Relaxed structures from a DFT study of interstitial H near the interface of monoclinic HfO2(001) on amorphous SiO2

They can include metastable forms and reference structures, such as a clean host or a free molecule. Learned potentials proposed many of the starting structures, and made any amorphous part.

A periodic cell (HHf50O178Si39, net moment 1 μB), relaxed in HSE06:
268
Lattice="11.4649 0 0 0.1224 11.5557 0 0 0 26.6217" pbc="T T T"
O 10.492 1.841 0.108
O 0.52 4.09 0.054
O 2.868 8.654 0.088
O 7.933 8.844 0.104
O 3.447 11.334 0.092
O 1.173 6.742 0.208
O 6.154 4.162 0.311
O 2.774 2.309 0.513
O 9.627 5.306 0.524
O 0.581 9.316 0.513
O 7.45 0.27 0.622
Hf 5.683 11.417 0.683
O 5.447 7.029 0.759
Hf 3.537 6.794 0.946
Hf 9.991 9.025 0.975
Hf 0.778 2.244 1.225
Hf 7.752 4.498 1.255
Hf 9.117 0.801 1.411
Hf 4.722 3.205 1.394
Hf 0.121 5.597 1.586
Hf 2.401 10.111 1.552
Hf 6.815 8.001 1.678
O 1.189 0.327 1.777
O 8.308 2.697 1.819
O 3.611 4.914 1.754
O 5.851 9.742 1.887
O 10.62 7.362 2.003
O 5.466 1.461 2.365
O 10.122 10.702 2.398
O 0.902 3.789 2.543
O 7.739 6.178 2.468
O 3.281 8.37 2.562
O 10.817 1.758 2.74
O 8.611 8.68 2.719
O 6.299 4.03 2.83
O 1.674 6.285 2.81
O 3.853 10.976 2.78
O 3.54 2.868 3.226
O 10.322 5.13 3.232
O 8.14 0.57 3.287
O 1.246 9.753 3.269
O 5.886 7.595 3.492
Hf 0.212 0.015 3.655
Hf 7.144 2.304 3.694
Hf 2.615 4.633 3.69
Hf 9.488 6.982 3.713
Hf 4.833 9.363 3.745
Hf 3.968 1.067 4.031
Hf 1.765 7.945 4.126
Hf 8.662 10.312 4.102
Hf 10.852 3.365 4.161
Hf 6.314 5.702 4.181
O 1.933 0.807 4.405
O 8.851 3.051 4.514
O 4.318 5.405 4.472
O 6.651 10.045 4.458
O 11.221 7.58 4.558
O 5.861 1.331 5.038
O 10.542 10.57 5.045
O 1.302 3.654 5.098
O 8.217 5.944 5.125
O 3.638 8.268 5.15
O 11.152 1.482 5.337
O 4.377 10.739 5.344
O 6.605 3.794 5.389
O 2.06 6.09 5.393
O 8.95 8.398 5.373
O 3.595 2.062 5.898
O 1.361 8.981 5.916
O 8.28 11.311 5.927
O 10.494 4.388 5.964
O 5.954 6.606 6.05
Hf 1.593 1.76 6.282
Hf 10.85 8.635 6.339
Hf 6.281 10.973 6.297
Hf 8.478 4.07 6.356
Hf 3.922 6.373 6.363
Hf 9.903 0.436 6.713
Hf 5.318 2.764 6.719
Hf 3.102 9.679 6.738
Hf 0.775 5.081 6.784
Hf 7.694 7.359 6.8
O 2.132 11.469 7.032
O 8.967 2.249 7.137
O 4.367 4.546 7.13
O 6.714 9.135 7.099
O 11.298 6.861 7.218
O 10.875 10.294 7.641
O 6.212 1.061 7.663
O 1.648 3.369 7.709
O 3.996 7.978 7.749
O 8.569 5.664 7.786
O 4.785 10.536 7.929
O 0.101 1.309 7.951
O 7.018 3.635 8.001
O 2.448 5.934 7.995
O 9.353 8.207 8.034
O 8.829 0.096 8.523
O 4.279 2.442 8.534
O 2.011 9.345 8.496
O 11.163 4.724 8.63
O 6.663 7.045 8.686
Hf 7.904 1.885 8.904
Hf 5.659 8.819 8.943
Hf 1.088 11.135 8.87
Hf 3.333 4.224 8.957
Hf 10.227 6.522 9.062
Hf 4.708 0.609 9.291
Hf 0.166 2.909 9.381
Hf 2.499 7.58 9.422
Hf 9.376 9.847 9.352
Hf 7.09 5.219 9.466
O 2.712 0.276 9.659
O 7.394 9.542 9.726
O 5.087 4.886 9.846
O 9.647 2.445 9.872
O 0.504 7.166 9.878
O 11.255 10.139 10.197
O 6.597 0.848 10.259
O 2.04 3.191 10.289
O 8.978 5.383 10.432
O 4.412 7.798 10.37
O 7.345 3.289 10.537
O 2.763 5.746 10.541
O 5.152 10.257 10.512
O 0.473 0.996 10.553
O 9.677 7.905 10.746
O 4.328 1.634 11.081
O 2.097 8.819 11.112
O 8.973 10.939 11.147
O 11.293 3.855 11.291
Hf 2.332 1.194 11.533
O 6.715 6.064 11.51
Hf 9.249 3.613 11.579
Hf 4.639 5.822 11.639
Hf 7.059 10.452 11.597
Hf 0.12 8.244 11.69
Hf 6.144 2.202 11.81
Hf 10.765 11.517 11.829
Hf 1.703 4.614 11.918
Hf 3.863 9.429 11.877
Hf 8.375 7.011 12.333
O 3.025 11.112 12.327
O 7.496 8.727 12.358
O 5.058 3.812 12.616
O 1.42 6.837 12.589
O 11.025 9.82 12.71
O 9.654 1.614 12.816
O 7.203 0.657 12.883
O 2.531 2.847 12.877
O 7.651 3.051 13.036
O 3.97 7.694 13.004
O 9.387 4.874 13.133
O 5.461 10.459 13.091
O 0.698 0.635 13.157
O 10.493 7.04 13.185
O 3.23 5.38 13.306
O 4.762 1.528 13.629
Si 8.258 1.679 13.645
Si 3.991 3.025 13.57
Si 2.686 6.885 13.595
O 0.498 4.746 13.77
Si 10.521 5.614 13.983
Si 5.154 11.543 14.248
O 1.595 9.799 14.284
O 8.133 6.891 14.358
H 0.72 4.212 14.539
Si 0.829 11.261 14.464
O 3.816 3.441 15.083
O 2.263 7.382 15.081
O 3.935 10.973 15.103
O 10.79 11.012 15.068
O 8.188 1.658 15.271
O 6.144 0.196 15.39
O 10.461 5.346 15.582
Si 1.589 8.781 15.554
O 8.952 9.107 15.56
O 1.529 0.393 15.706
Si 8.235 7.649 15.756
O 11.505 8.627 15.966
Si 10.341 9.77 16.014
Si 6.878 1.35 16.228
Si 2.895 11.094 16.312
O 5.97 2.698 16.419
O 6.775 7.831 16.399
Si 4.58 3.542 16.489
O 2.418 9.579 16.706
O 4.748 5.124 16.751
O 9.042 6.88 16.97
Si 10.262 5.848 17.118
O 3.524 2.953 17.549
O 10.224 10.326 17.508
O 3.404 0.304 17.572
O 0.163 6.558 17.602
O 4.583 7.677 17.64
O 7.195 0.757 17.698
Si 6.091 8.287 17.773
Si 4.207 6.119 17.915
O 6.325 9.872 17.878
O 2.628 5.976 18.135
O 10.023 4.678 18.248
Si 3.071 1.665 18.389
O 1.494 1.687 18.704
Si 7.03 11.062 18.718
Si 1.219 6.358 18.803
Si 10.062 10.577 19.079
O 4.998 5.622 19.229
O 6.666 7.658 19.164
O 8.466 10.677 19.38
O 10.735 0.366 19.467
O 3.967 1.699 19.711
Si 10.721 4.371 19.717
O 0.665 5.17 19.745
O 1.352 7.707 19.654
Si 0.386 1.454 19.866
O 10.761 9.371 19.91
O 5.949 11.368 19.875
O 11.027 2.824 20.006
Si 6.149 6.403 20.039
O 7.391 5.431 20.321
Si 0.735 8.915 20.505
O 1.825 10.122 20.464
Si 4.826 0.767 20.7
O 9.8 4.854 20.954
O 1.194 0.993 21.213
O 5.844 1.707 21.515
O 5.454 6.805 21.455
Si 8.326 5.006 21.566
Si 2.206 11.229 21.6
O 3.811 11.529 21.574
O 5.225 4.189 21.985
O 0.543 8.481 22.055
O 7.748 3.589 22.16
Si 6.247 2.994 22.379
Si 5.028 5.696 22.555
O 8.287 6.197 22.685
O 1.717 10.601 23.03
O 3.536 5.823 23.095
Si 0.739 9.332 23.415
O 5.995 5.849 23.84
O 6.051 2.471 23.905
O 10.77 9.82 23.947
Si 7.387 6.618 23.984
O 7.109 8.18 24.248
O 10.129 0.704 24.334
O 11.233 2.986 24.42
O 1.701 4.682 24.362
O 8.276 10.416 24.492
O 3.522 1.44 24.591
Si 3.211 5.181 24.556
O 1.323 8.406 24.599
O 10.701 5.5 24.758
Si 9.801 10.77 24.802
Si 4.798 2.437 24.903
O 4.137 3.897 24.923
Si 0.325 4.361 25.067
Si 11.089 1.615 25.212
O 8.141 6.038 25.297
Si 7.269 9.422 25.294
O 1.125 1.08 25.676
O 3.443 6.227 25.703
O 5.942 10.209 25.716
Si 9.678 6.218 25.775
Si 2.759 1.104 25.984
O 10.138 7.723 26.009
Si 1.37 8.223 26.197
O 5.201 1.839 26.373
O 9.966 10.766 26.417

A periodic cell (HHf50O178Si39, net moment 1 μB), relaxed in HSE06:
268
Lattice="11.4649 0 0 0.1224 11.5557 0 0 0 26.6217" pbc="T T T"
O 0.512 4.09 0.042
O 10.473 1.843 0.094
O 2.858 8.654 0.074
O 7.919 8.856 0.101
O 3.431 11.33 0.09
O 1.176 6.733 0.211
O 6.109 4.16 0.298
O 2.75 2.306 0.497
O 9.617 5.291 0.538
O 0.566 9.306 0.503
O 7.437 0.277 0.602
O 5.442 7.032 0.731
Hf 5.67 11.423 0.661
Hf 3.534 6.792 0.909
Hf 9.97 9.029 0.964
Hf 0.755 2.245 1.216
Hf 7.711 4.508 1.236
Hf 9.095 0.815 1.402
Hf 4.684 3.203 1.381
Hf 2.379 10.108 1.545
Hf 0.101 5.596 1.583
O 3.579 4.923 1.742
Hf 6.791 8.014 1.671
O 1.165 0.329 1.77
O 8.277 2.709 1.805
O 5.816 9.752 1.872
O 10.596 7.364 1.992
O 5.434 1.462 2.351
O 10.092 10.71 2.384
O 0.872 3.787 2.536
O 7.71 6.184 2.453
O 3.251 8.365 2.549
O 10.788 1.761 2.731
O 8.585 8.688 2.705
O 6.266 4.037 2.817
O 1.631 6.281 2.826
O 3.813 10.974 2.788
O 3.505 2.87 3.212
O 10.299 5.137 3.233
O 8.108 0.58 3.272
O 1.214 9.755 3.257
O 5.852 7.6 3.476
Hf 0.183 0.017 3.645
Hf 7.108 2.312 3.683
Hf 2.585 4.638 3.686
Hf 9.459 6.988 3.7
Hf 4.799 9.367 3.74
Hf 3.932 1.072 4.026
Hf 1.734 7.949 4.118
Hf 8.627 10.321 4.09
Hf 10.816 3.371 4.155
Hf 6.28 5.708 4.168
O 1.897 0.813 4.404
O 6.616 10.054 4.45
O 8.815 3.058 4.505
O 4.285 5.407 4.468
O 11.187 7.593 4.547
O 5.824 1.342 5.029
O 10.506 10.578 5.033
O 1.268 3.663 5.095
O 8.18 5.955 5.11
O 3.603 8.277 5.143
O 11.116 1.491 5.333
O 8.91 8.41 5.349
O 4.345 10.747 5.344
O 6.566 3.805 5.384
O 2.03 6.098 5.398
O 3.555 2.074 5.889
O 1.325 8.998 5.904
O 8.244 11.325 5.915
O 10.458 4.394 5.957
O 5.915 6.62 6.033
Hf 1.555 1.769 6.28
Hf 8.439 4.082 6.348
Hf 10.81 8.658 6.317
Hf 6.244 10.988 6.292
Hf 3.888 6.377 6.364
Hf 9.861 0.456 6.708
Hf 5.272 2.779 6.719
Hf 3.064 9.687 6.733
Hf 0.742 5.085 6.774
Hf 7.654 7.375 6.78
O 2.097 11.482 7.031
O 8.923 2.265 7.134
O 4.323 4.556 7.136
O 6.681 9.156 7.098
O 11.266 6.874 7.194
O 10.834 10.315 7.63
O 6.166 1.075 7.659
O 1.605 3.377 7.711
O 3.956 7.986 7.742
O 8.527 5.681 7.765
O 4.745 10.546 7.933
O 0.059 1.324 7.951
O 6.971 3.647 8.001
O 2.405 5.939 8.008
O 9.317 8.23 7.99
O 8.778 0.116 8.518
O 4.226 2.45 8.53
O 1.968 9.352 8.487
O 11.118 4.738 8.617
O 6.614 7.057 8.661
Hf 7.859 1.907 8.908
Hf 5.616 8.833 8.939
Hf 1.055 11.15 8.864
Hf 3.268 4.229 8.977
Hf 10.194 6.541 9.007
Hf 4.671 0.623 9.294
Hf 9.338 9.864 9.329
Hf 0.114 2.927 9.389
Hf 2.461 7.586 9.42
Hf 7.016 5.238 9.458
O 2.672 0.289 9.662
O 7.362 9.519 9.745
O 5.018 4.901 9.842
O 9.59 2.483 9.871
O 0.456 7.183 9.87
O 11.213 10.159 10.183
O 6.557 0.87 10.26
O 1.97 3.222 10.316
O 8.924 5.452 10.417
O 4.367 7.812 10.359
O 0.431 1.016 10.549
O 5.131 10.262 10.52
O 7.3 3.321 10.554
O 2.688 5.761 10.58
O 9.611 7.96 10.647
O 4.282 1.667 11.072
O 2.067 8.845 11.098
O 8.94 10.939 11.144
O 11.213 3.883 11.299
Hf 2.289 1.22 11.534
O 6.658 6.093 11.46
Hf 9.188 3.64 11.605
Hf 4.572 5.83 11.65
Hf 7.048 10.406 11.622
Hf 0.099 8.274 11.67
Hf 6.099 2.203 11.816
Hf 10.732 11.535 11.821
Hf 3.828 9.441 11.873
Hf 1.578 4.669 11.988
Hf 8.435 7 12.111
O 3.011 11.135 12.321
O 7.518 8.689 12.423
O 5.007 3.827 12.627
O 1.394 6.909 12.62
O 11.017 9.851 12.704
O 9.622 1.64 12.8
O 7.178 0.642 12.879
O 2.473 2.874 12.884
O 10.423 7.082 12.989
O 3.948 7.696 13.002
O 0.682 0.654 13.145
O 7.605 3.038 13.056
O 9.15 5.028 13.061
O 5.445 10.447 13.089
O 3.153 5.389 13.349
O 4.733 1.532 13.605
Si 8.229 1.666 13.64
Si 3.938 3.032 13.572
Si 2.656 6.912 13.622
O 0.199 4.921 13.741
Si 10.144 5.823 14.1
Si 5.14 11.55 14.231
O 1.585 9.812 14.298
H 0.405 4.418 14.534
Si 0.836 11.285 14.457
O 8.711 6.813 14.609
O 3.775 3.383 15.103
O 2.275 7.414 15.116
O 3.924 10.979 15.084
O 10.8 11.041 15.069
O 8.187 1.638 15.264
O 6.127 0.2 15.377
Si 1.604 8.811 15.583
O 1.538 0.419 15.698
O 10.381 5.256 15.676
O 8.989 9.186 15.783
Si 8.494 7.647 15.975
O 11.528 8.667 16.035
Si 10.411 9.86 16.107
Si 6.875 1.342 16.218
Si 2.907 11.125 16.307
O 5.97 2.689 16.408
Si 4.575 3.526 16.484
O 6.961 7.676 16.454
O 4.75 5.115 16.687
O 2.441 9.615 16.722
Si 10.399 5.782 17.21
O 9.301 6.968 17.221
O 0.399 6.38 17.545
O 3.443 0.335 17.551
O 3.558 2.974 17.602
O 4.715 7.644 17.626
O 10.409 10.504 17.568
O 7.208 0.748 17.682
Si 6.225 8.236 17.778
O 6.456 9.824 17.825
Si 4.341 6.086 17.916
O 2.805 5.96 18.322
Si 3.117 1.665 18.419
O 10.135 4.675 18.394
Si 7.089 11.039 18.692
O 1.548 1.663 18.768
Si 1.346 6.347 18.849
O 5.248 5.541 19.133
Si 10.139 10.656 19.139
O 6.77 7.669 19.207
O 8.531 10.704 19.364
O 10.765 0.436 19.633
O 1.381 7.77 19.583
O 4.033 1.661 19.729
O 5.989 11.307 19.843
Si 10.839 4.406 19.862
O 0.755 5.25 19.876
O 10.812 9.419 19.937
Si 0.479 1.476 19.976
Si 6.278 6.375 20.04
O 11.191 2.874 20.16
O 7.532 5.445 20.378
Si 0.792 8.94 20.497
O 1.891 10.14 20.481
Si 4.907 0.724 20.699
O 9.904 4.851 21.103
O 1.315 0.998 21.297
O 5.477 6.744 21.409
O 5.952 1.664 21.488
Si 2.301 11.21 21.642
O 3.911 11.491 21.603
Si 8.408 4.998 21.656
O 5.259 4.139 21.951
O 0.603 8.473 22.039
O 7.789 3.583 22.215
Si 6.289 2.961 22.373
Si 5.043 5.646 22.517
O 8.325 6.187 22.77
O 3.546 5.781 23.046
O 1.797 10.56 23.057
Si 0.776 9.316 23.408
O 5.99 5.811 23.816
O 6.031 2.439 23.891
O 10.806 9.835 23.917
Si 7.364 6.596 24.026
O 10.11 0.703 24.319
O 1.672 4.722 24.342
O 7.07 8.155 24.27
O 11.241 2.978 24.407
Si 3.198 5.177 24.519
O 8.291 10.373 24.459
O 3.498 1.421 24.578
O 1.31 8.368 24.595
O 10.654 5.477 24.761
Si 9.81 10.756 24.776
Si 4.772 2.423 24.883
O 4.104 3.879 24.889
Si 0.309 4.362 25.057
Si 11.075 1.609 25.199
Si 7.263 9.419 25.283
O 8.091 6.022 25.363
O 1.104 1.061 25.668
O 3.448 6.226 25.664
O 5.942 10.226 25.69
Si 9.65 6.202 25.791
Si 2.737 1.093 25.974
O 10.112 7.709 26.004
Si 1.359 8.212 26.194
O 5.174 1.836 26.358
O 9.963 10.756 26.392

A periodic cell (HHf50O178Si39, charge -1), relaxed in HSE06:
268
Lattice="11.4649 0 0 0.1224 11.5557 0 0 0 26.6217" pbc="T T T"
O 10.498 1.839 0.11
O 0.524 4.093 0.059
O 2.874 8.659 0.103
O 7.934 8.843 0.106
O 3.453 11.337 0.095
O 1.177 6.747 0.218
O 6.152 4.168 0.308
O 2.775 2.311 0.513
O 9.628 5.308 0.524
O 0.582 9.319 0.524
O 7.454 0.263 0.625
Hf 5.685 11.419 0.687
O 5.444 7.03 0.765
Hf 3.536 6.795 0.963
Hf 9.99 9.027 0.982
Hf 0.78 2.244 1.232
Hf 7.749 4.5 1.254
Hf 9.119 0.803 1.418
Hf 4.723 3.208 1.399
Hf 0.122 5.599 1.595
Hf 2.401 10.114 1.566
Hf 6.811 8.005 1.685
O 1.192 0.33 1.783
O 8.304 2.696 1.808
O 3.608 4.913 1.757
O 5.841 9.744 1.884
O 10.619 7.364 2.004
O 5.463 1.458 2.357
O 10.121 10.701 2.401
O 0.901 3.787 2.547
O 7.735 6.18 2.463
O 3.277 8.367 2.573
O 10.815 1.756 2.741
O 8.608 8.681 2.72
O 6.293 4.029 2.822
O 1.671 6.282 2.823
O 3.849 10.975 2.788
O 3.539 2.867 3.228
O 10.323 5.133 3.231
O 8.143 0.574 3.292
O 1.244 9.754 3.277
O 5.882 7.598 3.495
Hf 0.207 0.016 3.667
Hf 7.137 2.306 3.695
Hf 2.611 4.631 3.707
Hf 9.486 6.984 3.719
Hf 4.827 9.364 3.758
Hf 3.96 1.067 4.041
Hf 1.762 7.944 4.145
Hf 8.656 10.312 4.113
Hf 10.851 3.366 4.167
Hf 6.306 5.701 4.183
O 1.927 0.802 4.414
O 8.846 3.067 4.49
O 4.312 5.405 4.475
O 6.644 10.052 4.45
O 11.218 7.576 4.564
O 5.853 1.334 5.027
O 1.301 3.655 5.102
O 8.209 5.949 5.113
O 10.539 10.572 5.052
O 3.635 8.271 5.162
O 11.147 1.484 5.339
O 6.596 3.794 5.376
O 2.062 6.094 5.412
O 8.947 8.4 5.369
O 4.368 10.74 5.35
O 3.585 2.057 5.901
O 1.353 8.984 5.923
O 8.272 11.292 5.934
O 10.489 4.392 5.956
O 5.947 6.598 6.048
Hf 1.583 1.75 6.301
Hf 8.47 4.069 6.349
Hf 6.269 10.972 6.305
Hf 3.919 6.371 6.386
Hf 10.843 8.633 6.354
Hf 9.895 0.432 6.727
Hf 5.308 2.767 6.722
Hf 0.763 5.081 6.8
Hf 7.691 7.36 6.801
Hf 3.092 9.675 6.763
O 2.122 11.46 7.048
O 8.933 2.233 7.089
O 4.352 4.545 7.136
O 6.69 9.127 7.083
O 11.311 6.873 7.228
O 6.189 1.062 7.639
O 1.64 3.363 7.712
O 10.872 10.282 7.66
O 8.561 5.662 7.76
O 3.985 7.97 7.764
O 4.774 10.53 7.932
O 0.09 1.299 7.953
O 7.005 3.638 7.979
O 2.441 5.925 8.038
O 9.343 8.2 8.03
O 8.836 0.106 8.526
O 4.268 2.446 8.533
O 2 9.319 8.519
O 11.157 4.732 8.604
O 6.653 7.046 8.67
Hf 7.898 1.893 8.896
Hf 5.654 8.816 8.941
Hf 1.065 11.131 8.905
Hf 3.311 4.217 8.983
Hf 10.22 6.525 9.082
Hf 4.692 0.618 9.299
Hf 0.141 2.918 9.391
Hf 7.093 5.218 9.445
Hf 9.38 9.842 9.377
Hf 2.477 7.564 9.468
O 2.688 0.271 9.665
O 7.381 9.555 9.69
O 9.613 2.531 9.781
O 5.076 4.899 9.859
O 0.52 7.107 9.928
O 6.582 0.87 10.216
O 11.259 10.141 10.238
O 2.022 3.186 10.31
O 8.936 5.455 10.39
O 4.421 7.743 10.385
O 7.323 3.324 10.523
O 5.126 10.236 10.509
O 0.436 1.003 10.576
O 2.815 5.614 10.642
O 9.695 7.949 10.729
O 4.309 1.61 11.075
O 2.109 8.817 11.12
O 8.964 10.925 11.132
O 11.248 3.929 11.221
Hf 2.311 1.208 11.532
O 6.692 6.104 11.512
Hf 9.183 3.588 11.612
Hf 4.697 5.912 11.636
Hf 7.043 10.445 11.592
Hf 0.112 8.254 11.735
Hf 6.164 2.203 11.818
Hf 3.857 9.461 11.907
Hf 10.723 11.52 11.907
Hf 1.537 4.59 12.036
O 7.487 8.727 12.334
O 2.999 11.126 12.339
Hf 8.408 7.013 12.353
O 9.723 1.803 12.539
O 5.016 3.844 12.521
O 1.453 6.881 12.622
O 7.111 0.629 12.784
O 2.531 2.886 12.847
O 11.04 9.806 12.775
O 7.697 2.893 13.013
O 4.018 7.685 12.983
O 9.289 4.958 13.07
O 5.434 10.456 13.093
O 0.683 0.634 13.202
O 10.467 7.049 13.163
O 3.279 5.379 13.273
Si 3.991 3.074 13.547
Si 8.417 1.417 13.592
O 4.743 1.565 13.613
O 0.43 4.753 13.642
Si 2.732 6.873 13.6
H 9.09 0.06 13.803
Si 10.544 5.557 13.918
Si 5.079 0.03 14.234
O 8.059 6.928 14.348
O 1.677 9.807 14.299
Si 0.901 11.267 14.51
O 3.872 3.504 15.056
O 2.39 7.396 15.095
O 4.03 10.982 15.142
O 8.223 1.775 15.239
O 10.937 10.973 15.231
O 6.21 0.268 15.343
O 10.372 5.338 15.52
O 9.046 9.054 15.546
Si 1.68 8.78 15.562
O 1.645 0.436 15.697
Si 8.245 7.644 15.755
O 0.142 8.559 15.971
Si 10.429 9.684 16.056
Si 6.95 1.434 16.175
Si 2.975 11.113 16.329
O 5.993 2.747 16.428
O 6.798 7.891 16.414
Si 4.605 3.581 16.476
O 2.477 9.603 16.721
O 4.753 5.163 16.767
O 9.011 6.842 16.976
Si 10.23 5.792 17.056
O 3.535 2.977 17.518
O 3.447 0.32 17.614
O 0.139 6.488 17.551
O 4.592 7.715 17.642
O 10.249 10.133 17.582
O 7.225 0.805 17.656
Si 6.098 8.335 17.776
Si 4.2 6.161 17.916
O 6.316 9.922 17.877
O 2.622 6.029 18.143
O 9.997 4.633 18.214
Si 3.082 1.704 18.376
O 1.502 1.718 18.682
Si 7.035 11.13 18.677
Si 1.177 6.342 18.765
Si 10.05 10.559 19.101
O 4.978 5.673 19.245
O 6.657 7.709 19.181
O 10.753 0.357 19.384
O 8.457 10.73 19.368
O 1.235 7.697 19.623
O 3.948 1.772 19.724
Si 10.7 4.347 19.675
O 0.649 5.141 19.71
Si 0.384 1.448 19.821
O 5.951 11.45 19.833
O 11.006 2.804 19.997
Si 6.139 6.447 20.043
O 10.703 9.415 20.052
O 7.375 5.463 20.317
Si 0.698 8.897 20.528
O 1.817 10.079 20.459
Si 4.81 0.806 20.675
O 9.785 4.846 20.919
O 1.177 0.965 21.172
O 5.813 1.72 21.54
Si 8.321 5.016 21.544
O 5.457 6.835 21.472
O 3.801 11.527 21.525
Si 2.199 11.212 21.565
O 5.215 4.209 21.989
O 7.736 3.602 22.142
O 0.574 8.443 22.082
Si 6.235 3.013 22.379
Si 5.029 5.716 22.56
O 8.295 6.197 22.677
O 1.724 10.599 23.012
O 3.54 5.846 23.11
Si 0.757 9.329 23.418
O 6.003 5.854 23.842
O 6.058 2.499 23.913
O 10.785 9.82 23.946
Si 7.398 6.621 23.977
O 7.12 8.182 24.245
O 10.137 0.704 24.336
O 11.241 2.987 24.425
O 1.705 4.689 24.367
O 8.288 10.413 24.492
O 3.53 1.447 24.594
Si 3.213 5.192 24.566
O 1.34 8.419 24.614
O 10.709 5.503 24.763
Si 9.814 10.767 24.802
Si 4.804 2.449 24.909
O 4.135 3.906 24.93
Si 0.331 4.363 25.073
Si 11.097 1.614 25.215
O 8.15 6.039 25.29
Si 7.276 9.423 25.295
O 1.132 1.075 25.673
O 3.441 6.235 25.716
O 5.95 10.214 25.711
Si 9.683 6.221 25.778
Si 2.766 1.106 25.986
O 10.141 7.726 26.011
Si 1.377 8.229 26.21
O 5.206 1.845 26.375
O 9.974 10.764 26.417
